Relaxed point defects in TaZn2AgNa2O6 (C2/m)

Each is one defect in a periodic cell, named by the atoms that it adds and removes. Nearby atoms may have rearranged, and its site needn't be the most stable one. Unless it was free, the lattice is the bulk crystal's, which may come from another functional.

O in place of one Zn atom (Ag8Na16O49Ta8Zn15, charge -3, atomic moments summing to 0.9 μB), loosely relaxed in r2SCAN:
96
Lattice="-10.8109 0 0.0538 1.8344 9.2361 -5.5163 1.8344 -9.2361 -5.5163" pbc="T T T"
O 2.033 0.031 -9.982
O -0.922 -1.433 -9.88
O -3.36 0.014 -9.868
O -0.943 1.511 -9.897
O -6.428 -1.611 -9.794
O -6.284 1.215 -9.657
Ag 2.658 -4.447 -8.33
Na 2.713 -1.534 -8.301
Ag 0.126 0.055 -8.315
Na 2.731 1.571 -8.324
Ag -2.704 -4.592 -8.212
Na -5.424 -3.095 -8.167
Na -0.061 -2.966 -8.249
Na -2.592 -1.556 -8.216
Na -2.605 1.638 -8.244
Na -5.392 2.997 -8.221
Na -0.005 3.073 -8.242
Ag -5.498 -0.15 -8.06
O -7.044 -5.613 -6.816
O 0.687 -4.47 -6.66
O -4.286 -1.425 -6.654
O -4.304 1.54 -6.651
O -7.183 5.787 -6.737
O -1.673 -6.073 -6.61
O -1.754 -3.107 -6.586
O 1.004 -1.463 -6.6
O -1.867 0.051 -6.608
O 0.965 1.521 -6.62
O -7.055 3.033 -6.557
O -1.723 3.222 -6.647
O -4.599 4.639 -6.553
O -1.678 6.141 -6.6
O -4.546 -4.568 -6.495
O -7.058 -2.919 -6.5
O -7.388 0.062 -6.534
O 0.791 4.647 -6.517
Zn 1.864 -3.148 -5.643
Ta -3.582 0.06 -5.559
Zn 1.849 3.119 -5.597
Zn -8.919 6.195 -5.554
Zn -0.781 -7.69 -5.499
Zn -3.513 -6.082 -5.507
Ta -6.338 -4.567 -5.456
Ta -0.803 -4.635 -5.462
Zn -3.557 -3.074 -5.456
Zn -0.907 -1.529 -5.526
Ta 1.798 0.01 -5.478
Zn -0.903 1.565 -5.547
Zn -3.592 3.124 -5.47
Ta -6.306 4.602 -5.499
Ta -0.909 4.668 -5.458
Zn -3.565 6.193 -5.517
Zn -0.78 7.771 -5.506
Zn -6.349 1.53 -5.374
Zn -6.324 -1.483 -5.315
Zn -6.215 -7.681 -5.134
Zn -6.35 7.743 -4.984
O -2.56 -4.581 -4.376
O -0.122 -3.095 -4.388
O -2.775 -1.395 -4.391
O -5.277 0.046 -4.45
O 0.107 0.025 -4.429
O -2.789 1.515 -4.39
O -0.205 3.141 -4.41
O -7.923 4.582 -4.366
O -2.623 4.657 -4.4
O -5.488 6.104 -4.384
O -5.543 -6.067 -4.34
O -0.208 -6.082 -4.307
O -7.858 -4.396 -4.283
O -5.379 -3.03 -4.35
O -8.193 -1.37 -4.272
O -8.245 1.543 -4.344
O -5.462 3.124 -4.344
O -0.201 6.106 -4.302
Ag -9.76 -4.797 -2.919
Na 0.802 -1.749 -2.863
Na 0.725 1.828 -2.921
Ag -4.534 -4.539 -2.751
Na -4.469 -1.544 -2.763
Ag -1.777 -0.066 -2.782
Na -1.801 -3.035 -2.726
Na -4.478 1.624 -2.749
Na -7.209 3.021 -2.674
Na -1.808 3.046 -2.679
Na -7.203 -2.902 -2.641
Ag -7.516 0.084 -2.477
O -0.948 1.349 -1.196
O -0.876 -1.529 -1.072
O -6.116 -1.448 -1.12
O -3.716 0.04 -1.097
O -9.182 1.176 -1.085
O -6.148 1.516 -1.091
O -9.178 -0.87 -1.009
Ta -5.36 0.024 -0.051
Ta -10.679 0.131 -0.082

O in place of one Ta atom (Ag8Na16O49Ta7Zn16, charge -3), loosely relaxed in r2SCAN:
96
Lattice="-10.8109 0 0.0538 1.8344 9.2361 -5.5163 1.8344 -9.2361 -5.5163" pbc="T T T"
O -3.446 -0.051 -9.974
O -1.013 -1.525 -9.85
O -1.064 1.469 -9.852
O -6.098 -1.811 -9.587
O 1.63 -0.034 -9.649
O -6.668 0.731 -9.552
Na 0.031 -3.002 -8.281
Na -2.714 -1.674 -8.301
Na 2.766 -1.542 -8.327
Na -2.778 1.567 -8.317
Na -0.041 2.932 -8.312
Na -5.308 -3.239 -8.159
Ag -5.422 -0.264 -8.231
Ag -0.097 -0.029 -8.236
Na 2.605 1.592 -8.244
Na -5.361 3.068 -8.194
O -4.502 1.301 -6.767
O -7.046 -5.97 -6.675
O -1.725 -5.983 -6.679
O -4.392 -1.487 -6.679
O 0.716 4.459 -6.689
O -1.706 6.029 -6.666
O 0.81 -4.557 -6.584
O -7.077 -3.106 -6.574
O -1.675 -3.09 -6.571
O 1.031 -1.474 -6.631
O -1.919 0.011 -6.618
O 0.975 1.448 -6.619
O -7.122 3.149 -6.65
O -1.793 3.084 -6.605
O -4.617 4.584 -6.63
O -7.004 6.158 -6.576
O -4.564 -4.618 -6.52
O -7.328 0.013 -6.488
Zn 1.852 -6.204 -5.829
Zn -6.242 -7.762 -5.707
Zn -6.291 1.539 -5.573
Zn 1.801 3.091 -5.555
Ta -0.859 4.64 -5.569
Zn -0.46 -7.912 -5.512
Zn -3.54 -6.197 -5.511
Ta -0.862 -4.694 -5.479
Zn -3.531 -3.112 -5.53
Zn 1.835 -3.087 -5.521
Zn -0.853 -1.565 -5.506
Zn -6.287 -1.539 -5.496
Ta -3.569 0.004 -5.487
Ta 1.8 -0.003 -5.461
Zn -0.88 1.548 -5.547
Zn -3.603 3.134 -5.476
Ta -6.291 4.688 -5.518
Zn -3.566 6.153 -5.528
Zn -0.542 7.841 -5.524
Zn -6.706 8.011 -5.473
Ta -3.533 9.167 -5.465
Ta -6.275 -4.607 -5.414
Zn -8.945 6.32 -5.382
O -7.873 -7.315 -4.468
O -5.487 3.038 -4.481
O -7.982 4.583 -4.459
O -5.477 -6.069 -4.371
O -0.118 -6.135 -4.4
O -2.545 -4.621 -4.397
O -7.912 -4.536 -4.354
O -0.067 -3.166 -4.375
O -5.439 -3.081 -4.38
O -2.791 -1.468 -4.411
O -5.253 -0.036 -4.417
O 0.075 -0.027 -4.441
O -2.856 1.485 -4.431
O -0.12 3.115 -4.426
O -2.568 4.624 -4.448
O -0.074 6.039 -4.4
O -8.237 -1.485 -4.33
O -8.266 1.497 -4.348
O -5.385 5.891 -4.303
Na -1.854 3.075 -2.852
Ag -4.489 -4.64 -2.766
Ag 0.92 -4.59 -2.768
Na -1.788 -3.104 -2.777
Ag -7.043 -0.022 -2.787
Na -7.177 2.956 -2.769
Ag 0.923 4.634 -2.816
Na -7.155 -2.934 -2.695
Na -4.384 -1.6 -2.707
Na 0.859 1.541 -2.718
Na -4.428 1.577 -2.679
Ag -4.475 4.559 -2.741
Na -9.91 -1.545 -2.581
Ag -1.583 -0.07 -2.596
O -8.82 0.069 -1.343
O -0.968 1.737 -1.338
O -0.887 -1.798 -1.199
O -6.058 -1.498 -1.146
O -6.164 1.5 -1.102
O -3.681 0.019 -1.027

O in place of one Ta atom (Ag8Na16O49Ta7Zn16, charge -5), loosely relaxed in r2SCAN:
96
Lattice="-10.8109 0 0.0538 1.8344 9.2361 -5.5163 1.8344 -9.2361 -5.5163" pbc="T T T"
O -6.151 -1.608 -9.822
O -0.913 -1.491 -9.846
O -3.426 -0.023 -9.845
O -1.119 1.483 -9.763
O -6.225 1.659 -9.802
O 2.035 -0.125 -9.73
Ag 0.139 0.108 -8.359
Na 2.743 1.616 -8.402
Ag -5.459 0.019 -8.319
Na -0.006 2.957 -8.306
Na -5.39 3.07 -8.271
Ag -2.688 4.545 -8.262
Ag -2.636 -4.555 -8.248
Na -5.277 -3.016 -8.243
Na 0.018 -2.929 -8.237
Na -7.955 -1.594 -8.214
Na -2.653 -1.532 -8.217
Na -2.749 1.552 -8.182
Ag 2.612 -4.778 -8.146
Ag 2.563 4.794 -8.117
O -6.876 -6.025 -6.732
O -1.758 -5.939 -6.653
O -7 -3.095 -6.664
O 1.091 -1.463 -6.699
O 1.085 1.487 -6.707
O 0.641 4.437 -6.663
O -6.995 6.105 -6.671
O -4.538 -4.547 -6.572
O 0.695 -4.439 -6.626
O -4.405 -1.424 -6.587
O -7.25 0.021 -6.551
O -4.418 1.464 -6.55
O -7.094 3.136 -6.635
O -4.642 4.586 -6.647
O -1.821 5.959 -6.63
O -1.741 -3.014 -6.52
O -1.935 0.012 -6.489
O -1.791 3.031 -6.546
O 0.571 7.132 -6.427
Ta -6.282 -4.601 -5.572
Ta 1.817 0.026 -5.612
Ta -6.298 4.657 -5.564
Ta -3.61 -9.146 -5.459
Zn 1.678 -8.923 -5.459
Zn -6.435 -7.727 -5.479
Ta -0.9 -4.663 -5.508
Zn -3.578 -3.068 -5.478
Zn 1.73 -3.05 -5.457
Zn -6.303 -1.532 -5.481
Zn -6.305 1.565 -5.521
Zn -3.635 3.096 -5.466
Zn 1.756 3.088 -5.492
Ta -0.926 4.614 -5.537
Zn -6.432 7.872 -5.537
Zn 1.717 -6.164 -5.383
Zn -3.574 -6.134 -5.43
Zn -0.931 -1.501 -5.411
Ta -3.624 -0.012 -5.406
Zn -0.959 1.515 -5.405
Zn -3.6 6.195 -5.435
Zn -0.897 8.009 -5.333
Zn -9.035 6.234 -5.101
O -7.988 -4.583 -4.515
O 0.169 0.004 -4.503
O -8.005 4.601 -4.466
O -5.483 -6.033 -4.386
O -2.585 -4.603 -4.37
O -5.479 -3.107 -4.376
O -0.095 -3.027 -4.379
O -8.156 -1.483 -4.419
O -8.193 1.494 -4.404
O -0.111 3.045 -4.412
O -5.499 3.11 -4.413
O -2.63 4.581 -4.401
O -0.034 -5.858 -4.267
O -2.856 -1.466 -4.292
O -5.303 0.001 -4.326
O -2.845 1.465 -4.288
O -0.109 5.857 -4.252
O -5.443 5.962 -4.347
Na -7.17 -2.991 -2.754
Na -1.87 -2.993 -2.825
Na -9.735 -1.489 -2.757
Na -7.15 3.009 -2.799
Na -4.529 -1.651 -2.657
Ag -7.078 0.011 -2.74
Na -9.864 1.504 -2.688
Na -4.507 1.675 -2.653
Na -1.791 3.132 -2.708
Ag -1.992 0.416 -2.423
O -0.505 -0.958 -1.47
O -8.791 0.106 -1.232
O -0.627 1.852 -1.227
O -3.891 -0.122 -1.105
O -6.149 1.558 -1.061
O -6.277 -1.517 -0.976

O in place of one Ta atom (Ag8Na16O49Ta7Zn16, charge -4, atomic moments summing to 1 μB), loosely relaxed in r2SCAN:
96
Lattice="-10.8109 0 0.0538 1.8344 9.2361 -5.5163 1.8344 -9.2361 -5.5163" pbc="T T T"
O -6.186 -1.567 -9.84
O -0.932 -1.488 -9.849
O -3.423 -0.01 -9.85
O -1.114 1.491 -9.777
O -6.255 1.692 -9.844
O 2.017 -0.134 -9.725
Na 2.727 1.625 -8.392
Ag -2.657 -4.541 -8.252
Ag -5.447 0.044 -8.313
Ag 0.127 0.099 -8.342
Na -0.01 2.955 -8.307
Na -5.399 3.083 -8.281
Ag -2.703 4.544 -8.256
Ag 2.631 -4.72 -8.185
Na -5.292 -3.003 -8.247
Na 0.028 -2.939 -8.235
Na -7.97 -1.598 -8.207
Na -2.644 -1.538 -8.22
Na -2.746 1.569 -8.193
Ag 2.576 4.757 -8.142
O -6.944 -6.029 -6.714
O -1.764 -5.942 -6.668
O -6.996 -3.09 -6.66
O 1.082 -1.468 -6.673
O 1.072 1.491 -6.678
O 0.647 4.46 -6.659
O -7.027 6.101 -6.663
O -4.561 -4.57 -6.58
O 0.721 -4.498 -6.61
O -4.367 -1.442 -6.563
O -7.251 0.02 -6.556
O -7.088 3.131 -6.626
O -4.633 4.591 -6.637
O -1.813 5.978 -6.626
O -1.734 -3.023 -6.514
O -1.929 0.023 -6.482
O -4.397 1.462 -6.535
O -1.794 3.042 -6.544
O 0.582 7.173 -6.506
Ta -6.304 -4.602 -5.569
Ta 1.826 0.019 -5.598
Ta -6.3 4.661 -5.572
Ta -3.576 -9.148 -5.461
Zn -6.405 -7.732 -5.483
Zn 1.687 -6.183 -5.451
Ta -0.91 -4.69 -5.511
Zn -3.584 -3.079 -5.478
Zn -6.309 -1.533 -5.466
Zn -6.312 1.564 -5.487
Zn 1.755 3.097 -5.479
Ta -0.929 4.629 -5.544
Zn -6.403 7.856 -5.516
Zn 1.726 -8.979 -5.373
Zn -3.586 -6.138 -5.444
Zn 1.717 -3.063 -5.429
Zn -0.913 -1.505 -5.417
Ta -3.624 -0.012 -5.408
Zn -0.922 1.523 -5.439
Zn -3.631 3.103 -5.442
Zn -3.61 6.198 -5.45
Zn -0.906 8.004 -5.335
Zn -9.034 6.237 -5.128
O -7.989 -4.575 -4.499
O 0.181 0.007 -4.482
O -8.004 4.608 -4.458
O -5.494 -6.038 -4.395
O -2.595 -4.602 -4.382
O -5.461 -3.112 -4.381
O -0.097 -3.044 -4.377
O -8.154 -1.48 -4.402
O -8.18 1.491 -4.388
O -5.494 3.123 -4.406
O -0.107 3.064 -4.412
O -2.619 4.593 -4.393
O -5.462 5.998 -4.361
O -0.045 -5.891 -4.288
O -5.3 -0.003 -4.336
O -0.104 5.909 -4.294
O -2.803 -1.4 -4.224
O -2.821 1.463 -4.238
Na -1.888 -3.064 -2.834
Na -7.15 3.024 -2.769
Na -7.17 -2.987 -2.744
Na -4.534 -1.645 -2.656
Na -9.741 -1.513 -2.74
Ag -7.107 0.016 -2.717
Na -9.833 1.544 -2.678
Na -1.802 3.132 -2.72
Ag -1.845 0.33 -2.574
Na -4.483 1.652 -2.628
O -0.535 -0.898 -1.465
O -0.706 1.749 -1.276
O -8.847 0.084 -1.203
O -3.866 -0.11 -1.112
O -6.166 1.541 -1.064
O -6.281 -1.5 -0.988

Na in place of one O atom (Ag8Na17O47Ta8Zn16, charge +1), loosely relaxed in r2SCAN:
96
Lattice="-10.8109 0 0.0538 1.8344 9.2361 -5.5163 1.8344 -9.2361 -5.5163" pbc="T T T"
O -6.338 -1.435 -9.951
O -1.047 -1.433 -9.952
O 1.865 -0.022 -10.021
O -1.088 1.414 -9.99
O -6.456 1.409 -9.846
Na -4.374 1.198 -9.111
Na 2.607 -1.639 -8.338
Ag 0.076 0.015 -8.334
Na 2.71 1.616 -8.288
Na 0.055 -3.052 -8.214
Na -2.539 -1.725 -8.221
Na 0.127 3.117 -8.185
Ag -8.056 4.653 -8.19
Ag -8.016 -4.627 -8.147
Na -5.286 -3.221 -8.134
Na -2.286 1.794 -8.105
Na -5.425 3.187 -8.107
Ag -5.755 -0.573 -7.976
O -4.309 1.425 -6.841
O -4.222 -1.573 -6.686
O -1.85 0.003 -6.683
O -1.675 -6.106 -6.585
O -1.636 -3.185 -6.606
O 0.994 -1.497 -6.646
O -7.412 0.075 -6.611
O 0.963 1.51 -6.628
O -7.104 3.179 -6.558
O -7.025 6.148 -6.552
O -1.654 6.11 -6.562
O -6.979 -6.221 -6.535
O -4.561 -4.709 -6.506
O 0.844 -4.661 -6.545
O -7.053 -3.189 -6.541
O -1.639 3.185 -6.543
O -4.574 4.634 -6.526
O 0.842 4.638 -6.516
Zn -6.179 -8.038 -6.144
Ta -3.566 0.006 -5.673
Ta 1.762 0.004 -5.576
Zn -0.877 -7.68 -5.498
Zn -3.514 -6.175 -5.534
Ta -0.85 -4.615 -5.454
Zn -8.945 -3.126 -5.488
Zn -0.902 -1.543 -5.502
Zn -0.892 1.542 -5.471
Zn -6.347 1.556 -5.47
Zn -8.952 3.102 -5.452
Zn -3.583 3.1 -5.484
Ta -6.282 4.712 -5.455
Zn -3.533 6.122 -5.518
Zn -8.942 6.174 -5.465
Zn -0.815 7.672 -5.547
Zn -8.975 -6.179 -5.405
Ta -6.231 -4.754 -5.394
Zn -3.562 -3.12 -5.446
Zn -6.35 -1.627 -5.369
Ta -0.838 4.629 -5.402
Zn -6.175 7.901 -5.184
O -5.284 -0.023 -4.61
O -2.738 -1.446 -4.45
O 0.108 0.001 -4.459
O -2.792 1.464 -4.485
O -7.941 -4.657 -4.369
O -2.519 -4.621 -4.365
O -5.442 -3.146 -4.373
O -0.042 -3.149 -4.365
O -8.2 -1.49 -4.401
O -8.205 1.467 -4.358
O -5.445 3.109 -4.419
O -2.538 4.637 -4.358
O -0.083 -6.115 -4.343
O -0.058 3.156 -4.318
O -7.923 4.637 -4.335
O -5.446 6.109 -4.303
O -0.075 6.108 -4.316
O -5.448 -6.038 -4.177
Na -4.413 -1.622 -2.865
Ag -7.11 -0.091 -2.878
Na -4.45 1.59 -2.866
Na 0.828 1.635 -2.863
Na 0.914 -1.63 -2.788
Ag -1.742 -0.019 -2.803
Na -7.161 3.015 -2.785
Ag -4.432 -4.526 -2.676
Na -7.182 -3.021 -2.705
Na -1.765 -3.016 -2.707
Na -1.804 3.025 -2.705
Ag -4.465 4.54 -2.735
O -6.115 -1.515 -1.26
O -9.42 0.049 -1.319
O -6.157 1.464 -1.266
O -3.71 0.001 -1.211
O -0.857 -1.53 -1.101
O -0.918 1.527 -1.129
Ta -5.313 -0.081 -0.212
Ta -0.062 0.056 -0.086

Na in place of one O atom (Ag8Na17O47Ta8Zn16, charge +3), loosely relaxed in r2SCAN:
96
Lattice="-10.8109 0 0.0538 1.8344 9.2361 -5.5163 1.8344 -9.2361 -5.5163" pbc="T T T"
Ta -1.729 0.007 -10.886
O -0.904 -1.516 -9.869
O 2.073 0.05 -9.855
O -3.275 -0.084 -9.768
O -0.924 1.497 -9.847
O -6.249 -1.124 -9.631
Ag -2.633 -4.568 -8.254
Na 0.045 -2.999 -8.271
Na 0.001 3.038 -8.277
Ag 2.711 4.557 -8.253
Ag 2.723 -4.589 -8.244
Na -5.389 -2.93 -8.249
Na -2.652 -1.621 -8.186
Na 2.693 -1.556 -8.184
Ag 0.009 0.009 -8.168
Ag -5.393 0.163 -8.15
Na -2.6 1.632 -8.169
Na 2.635 1.57 -8.068
Na -5.278 3.136 -8.113
O -6.846 -6.226 -6.708
O -4.409 1.457 -6.671
O 0.741 4.567 -6.658
O -1.687 -6.127 -6.6
O -4.585 -4.567 -6.619
O 0.738 -4.583 -6.647
O -7.18 -3.175 -6.584
O -1.706 -3.105 -6.611
O -4.405 -1.433 -6.593
O -1.873 0.008 -6.559
O -1.696 3.108 -6.588
O -4.645 4.67 -6.59
O -7.16 6.122 -6.566
O -1.691 6.097 -6.634
O 0.986 -1.376 -6.527
O -7.104 3.113 -6.541
O 1.064 1.491 -6.375
O 1.299 -7.707 -6.327
O -7.307 0.018 -6.261
Ta -6.264 -4.716 -5.566
Zn 1.773 -3.097 -5.567
Zn -6.238 -1.591 -5.621
Zn 1.742 5.97 -5.571
Ta 1.723 9.018 -5.566
Zn -3.616 -6.15 -5.495
Zn 1.615 -5.996 -5.497
Ta -0.975 -4.575 -5.535
Zn -0.858 -1.528 -5.453
Zn -0.876 1.529 -5.483
Zn -6.183 1.552 -5.475
Zn -3.595 3.096 -5.459
Zn 1.802 3.109 -5.466
Ta -0.924 4.596 -5.545
Ta -6.281 4.673 -5.513
Zn -3.582 6.154 -5.505
Zn -6.19 7.737 -5.475
Zn -0.906 -7.693 -5.39
Zn -3.663 -3.083 -5.445
Ta -3.523 -0.026 -5.444
Zn -0.964 7.674 -5.397
Ta -9.014 -0.022 -5.193
Na -6.427 -7.709 -4.925
O -7.96 -4.87 -4.46
O -5.558 -3.093 -4.453
O -0.032 6.14 -4.455
O -0.106 -6.1 -4.374
O -2.603 -4.612 -4.432
O -0.079 -3.201 -4.383
O -2.751 -1.489 -4.363
O -2.736 1.521 -4.4
O -5.454 3.176 -4.398
O -8.018 4.622 -4.421
O -2.597 4.657 -4.443
O -5.544 6.114 -4.356
O -5.381 -5.92 -4.287
O 0.045 -0.002 -4.258
O -5.129 0.121 -4.342
O -0.096 3.237 -4.343
O -8.372 -1.625 -4.247
O -8.257 1.331 -3.857
Ag -6.742 -0.655 -3.029
Na -7.302 -3.245 -2.833
Na -1.793 -3.062 -2.78
Na 0.536 1.755 -2.799
Na -1.913 3.141 -2.797
Na -7.077 3.33 -2.847
Ag -4.473 -4.512 -2.722
Na 0.873 -1.681 -2.714
Ag -1.887 0.09 -2.654
Na -4.496 1.634 -2.691
Na -4.315 -1.625 -2.637
Zn -7.962 1.206 -1.885
O -0.79 -1.591 -1.112
O -6.188 1.416 -1.09
O -6.196 -1.456 -1.036
O -3.6 -0.01 -0.969
O -9.126 -0.032 -0.917

Na in place of one O atom (Ag8Na17O47Ta8Zn16, charge -1), loosely relaxed in r2SCAN:
96
Lattice="-10.8109 0 0.0538 1.8344 9.2361 -5.5163 1.8344 -9.2361 -5.5163" pbc="T T T"
Zn -4.335 -1.056 -10.099
O 1.87 -0.028 -10.067
O -6.412 -1.463 -10.004
O -1.146 -1.442 -9.907
O -6.497 1.394 -9.909
O -1.188 1.408 -9.945
Na -4.446 1.469 -9.1
Na 2.687 -1.633 -8.369
Ag 0.094 0.013 -8.38
Na 0.073 -3.031 -8.265
Na 2.746 1.567 -8.322
Ag 2.73 4.526 -8.325
Ag -7.977 -4.629 -8.168
Na 0.127 3.081 -8.221
Na -5.302 -3.166 -8.066
Na -2.565 -1.768 -8.122
Na -2.309 1.771 -8.057
Ag -2.589 4.75 -8.123
Na -5.423 3.333 -8.011
Ag -5.545 -0.428 -7.894
O -1.575 -3.269 -6.703
O 0.969 -1.516 -6.672
O -7.418 -0.035 -6.672
O -1.89 -0.043 -6.7
O 1.001 1.498 -6.673
O -4.235 1.68 -6.724
O -7.16 5.924 -6.682
O -1.655 -6.143 -6.596
O 0.874 -4.689 -6.575
O -1.522 3.167 -6.564
O -1.64 6.107 -6.574
O -6.946 -6.312 -6.451
O -4.6 -4.753 -6.491
O -7.078 -3.236 -6.547
O -7.076 3.113 -6.508
O 0.861 4.635 -6.524
O -4.208 -1.818 -6.435
O -4.595 4.723 -6.449
Ta -3.646 -0.015 -5.8
Zn -0.819 -7.712 -5.598
Zn -3.494 -6.206 -5.576
Ta 1.778 -0.016 -5.619
Zn -8.931 6.179 -5.552
Zn -3.516 6.177 -5.55
Zn -0.791 7.685 -5.617
Zn -8.933 -6.217 -5.488
Ta -0.82 -4.619 -5.506
Zn -8.941 -3.131 -5.497
Zn -0.94 -1.536 -5.496
Zn -6.318 1.581 -5.471
Zn -8.903 3.089 -5.518
Ta -6.24 -4.762 -5.386
Zn -6.314 -1.627 -5.431
Zn -0.933 1.518 -5.448
Zn -3.597 3.124 -5.427
Ta -0.81 4.606 -5.402
Ta -6.302 4.78 -5.386
Zn -3.582 -3.187 -5.227
O -5.295 0.035 -4.629
O 0.118 0.015 -4.513
O -2.78 1.444 -4.515
O -0.084 -6.138 -4.376
O -7.983 -4.688 -4.384
O -2.497 -4.646 -4.388
O -0.07 -3.132 -4.419
O -8.215 -1.505 -4.419
O -2.712 -1.416 -4.424
O -8.193 1.432 -4.39
O -2.532 4.627 -4.387
O -5.541 -3.138 -4.318
O -5.473 3.195 -4.342
O -0.038 3.174 -4.286
O -7.948 4.626 -4.296
O -0.091 6.128 -4.345
O -5.579 6.238 -4.31
O -5.417 -5.894 -4.073
Na -4.415 -1.547 -2.879
Ag -7.111 -0.116 -2.879
Na -4.427 1.569 -2.901
Na 0.842 1.609 -2.891
Na 0.885 -1.657 -2.835
Ag -1.773 0.009 -2.842
Na -7.184 2.987 -2.755
Na -7.22 -2.984 -2.669
Na -1.753 -3.024 -2.733
Na -1.808 3.02 -2.737
Ag -4.516 4.554 -2.725
O -9.431 0.025 -1.388
O -6.064 -1.504 -1.29
O -6.092 1.495 -1.333
O -0.883 -1.536 -1.193
O -3.719 0.011 -1.159
O -0.907 1.516 -1.205
Zn -7.947 1.048 -0.605
Ta -5.365 -0.069 -0.184
Ta -0.021 0.019 -0.132

Na in place of one O atom (Ag8Na17O47Ta8Zn16, charge +2, atomic moments summing to 0.5 μB), loosely relaxed in r2SCAN:
96
Lattice="-10.8109 0 0.0538 1.8344 9.2361 -5.5163 1.8344 -9.2361 -5.5163" pbc="T T T"
O 1.905 -0.021 -10.008
O -6.284 -1.459 -9.929
O -1.047 -1.457 -9.927
O -1.05 1.412 -9.933
O -6.426 1.435 -9.817
Na -4.318 1.126 -9.188
Na 2.607 -1.675 -8.286
Ag 0.104 -0.004 -8.304
Ag -8.045 -4.602 -8.197
Na -5.31 -3.17 -8.192
Na 0.047 -3.049 -8.218
Na -2.572 -1.741 -8.226
Na 2.718 1.627 -8.247
Na -5.426 3.134 -8.155
Na 0.128 3.108 -8.189
Ag -2.629 4.656 -8.224
Na -2.276 1.762 -8.076
Ag -5.771 -0.517 -7.963
O -4.283 1.406 -6.873
O -4.237 -1.564 -6.681
O -1.833 -0.01 -6.653
O -7.064 -6.088 -6.62
O -1.66 -6.148 -6.566
O -1.655 -3.211 -6.621
O 0.972 -1.496 -6.615
O -7.422 0.052 -6.578
O 0.958 1.505 -6.599
O -7.089 3.132 -6.562
O -1.661 3.202 -6.566
O -4.566 4.626 -6.556
O -7.055 6.084 -6.601
O -1.697 6.123 -6.561
O -4.57 -4.664 -6.533
O 0.837 -4.651 -6.545
O -7.061 -3.144 -6.548
O 0.822 4.638 -6.526
Zn -6.207 -7.772 -6.257
Ta -3.568 0.009 -5.671
Zn -0.769 7.648 -5.575
Ta 1.8 -9.184 -5.514
Zn -0.802 -7.654 -5.501
Zn -3.52 -6.147 -5.501
Ta -0.846 -4.606 -5.457
Zn -8.947 -3.117 -5.485
Zn -3.536 -3.107 -5.475
Zn -0.905 -1.541 -5.491
Ta 1.749 -0.002 -5.535
Zn -6.366 1.536 -5.461
Zn -0.895 1.534 -5.453
Zn -8.971 3.097 -5.457
Zn -3.567 3.093 -5.507
Ta -6.264 4.641 -5.465
Zn -8.955 6.145 -5.472
Zn -3.549 6.105 -5.467
Zn -6.284 7.701 -5.526
Zn -8.949 -6.145 -5.413
Ta -6.216 -4.663 -5.4
Zn -6.364 -1.586 -5.39
Ta -0.858 4.621 -5.414
O -5.284 -0.006 -4.598
O -2.797 1.47 -4.483
O -7.926 -4.642 -4.37
O -2.532 -4.637 -4.372
O -5.458 -3.13 -4.351
O -0.072 -3.142 -4.368
O -8.206 -1.49 -4.371
O -2.749 -1.456 -4.446
O 0.116 -0.002 -4.407
O -5.439 3.105 -4.412
O -7.921 4.629 -4.369
O -5.446 6.091 -4.358
O -5.456 -6.096 -4.305
O -0.053 -6.116 -4.347
O -8.207 1.471 -4.331
O -0.082 3.138 -4.343
O -2.541 4.627 -4.348
O -0.073 6.118 -4.336
Na -4.434 -1.631 -2.854
Ag -7.069 -0.052 -2.883
Na 0.812 1.611 -2.853
Na 0.903 -1.609 -2.772
Ag -1.762 -0.033 -2.801
Na -4.45 1.599 -2.846
Na -7.159 3.079 -2.813
Ag 0.914 -4.599 -2.746
Na -7.207 -3.027 -2.715
Na -1.783 -3.025 -2.711
Na -1.794 3.023 -2.702
Ag -4.464 4.535 -2.727
O -3.71 -0.034 -1.2
O -6.169 1.478 -1.161
O -0.797 -1.507 -1.097
O -6.34 -1.397 -1.084
O -9.201 -0.016 -1.125
O -0.81 1.48 -1.143
Ta -5.24 -0.05 -0.126
